Relaxed surfaces of CaHfO3 (Pnma)

Miller indices refer to the conventional cell with roughly a = 5.7 Å, b = 8.0 Å, c = 5.6 Å. A slab's termination, or an adsorbate's site, needn't be the most stable one. Unless it was free, the lattice is the bulk crystal's, which may come from another functional.

A (001) slab with F added as an adsorbate (Ca8FHf8O24, net moment 1 μB), relaxed in r2SCAN with the first 27 atoms held:
41
Lattice="5.7349 0 0 0 7.9691 0 0 0 25.5593" pbc="T T F"
O 4.815 0.059 6.533
O 4.815 3.926 6.533
O 2.599 5.977 6.765
Ca 0.218 5.977 7.044
Ca 0.163 1.992 7.245
O 2.574 1.992 7.351
Hf 3.082 4.054 7.39
Hf 3.082 7.899 7.39
O 1.166 4.325 8.476
O 1.166 7.628 8.476
O 3.867 4.336 9.161
O 3.867 7.618 9.161
O 5.423 1.992 9.506
Hf 5.734 0.012 10.098
Hf 5.734 3.973 10.098
Ca 2.512 5.977 10.115
Ca 3.12 1.992 10.256
O 0.151 5.977 10.676
O 1.632 0.474 11.269
O 1.632 3.511 11.269
O 4.5 0.474 11.791
O 4.5 3.511 11.791
O 3.018 5.977 12.384
Ca 0.253 1.992 12.803
Ca 5.38 5.977 12.945
Hf 2.867 0.012 12.961
Hf 2.867 3.973 12.961
O 2.601 1.999 13.556
O 1.028 7.557 13.867
O 1.058 4.331 14.029
O 4.074 4.448 14.515
O 4.034 7.615 14.576
O 5.503 1.953 15.371
Hf 0.239 7.924 15.606
Hf 5.664 4.063 15.747
Ca 3.102 1.977 15.847
Ca 3.094 6.088 16.035
O 1.915 4.005 16.263
O 5.451 6.048 16.305
O 1.956 0.113 16.516
F 4.396 3.488 17.239

A (001) slab with F added as an adsorbate (Ca8FHf8O24, net moment 1 μB), relaxed in r2SCAN with the first 27 atoms held:
41
Lattice="5.7349 0 0 0 7.9691 0 0 0 25.5593" pbc="T T F"
O 4.815 0.059 6.533
O 4.815 3.926 6.533
O 2.599 5.977 6.765
Ca 0.218 5.977 7.044
Ca 0.163 1.992 7.245
O 2.574 1.992 7.351
Hf 3.082 4.054 7.39
Hf 3.082 7.899 7.39
O 1.166 4.325 8.476
O 1.166 7.628 8.476
O 3.867 4.336 9.161
O 3.867 7.618 9.161
O 5.423 1.992 9.506
Hf 5.734 0.012 10.098
Hf 5.734 3.973 10.098
Ca 2.512 5.977 10.115
Ca 3.12 1.992 10.256
O 0.151 5.977 10.676
O 1.632 0.474 11.269
O 1.632 3.511 11.269
O 4.5 0.474 11.791
O 4.5 3.511 11.791
O 3.018 5.977 12.384
Ca 0.253 1.992 12.803
Ca 5.38 5.977 12.945
Hf 2.867 0.012 12.961
Hf 2.867 3.973 12.961
O 2.634 1.976 13.608
O 1.01 7.615 13.813
O 0.97 4.291 13.871
O 3.964 4.426 14.595
O 4.076 7.484 14.603
O 5.502 1.967 15.324
Hf 0.267 0.023 15.552
Hf 0.057 3.998 15.659
Ca 3.023 2.22 15.966
Ca 3.042 5.916 16.183
O 5.492 6.083 16.189
O 1.963 0.111 16.497
O 1.753 4.068 16.597
F 4.408 3.624 17.173
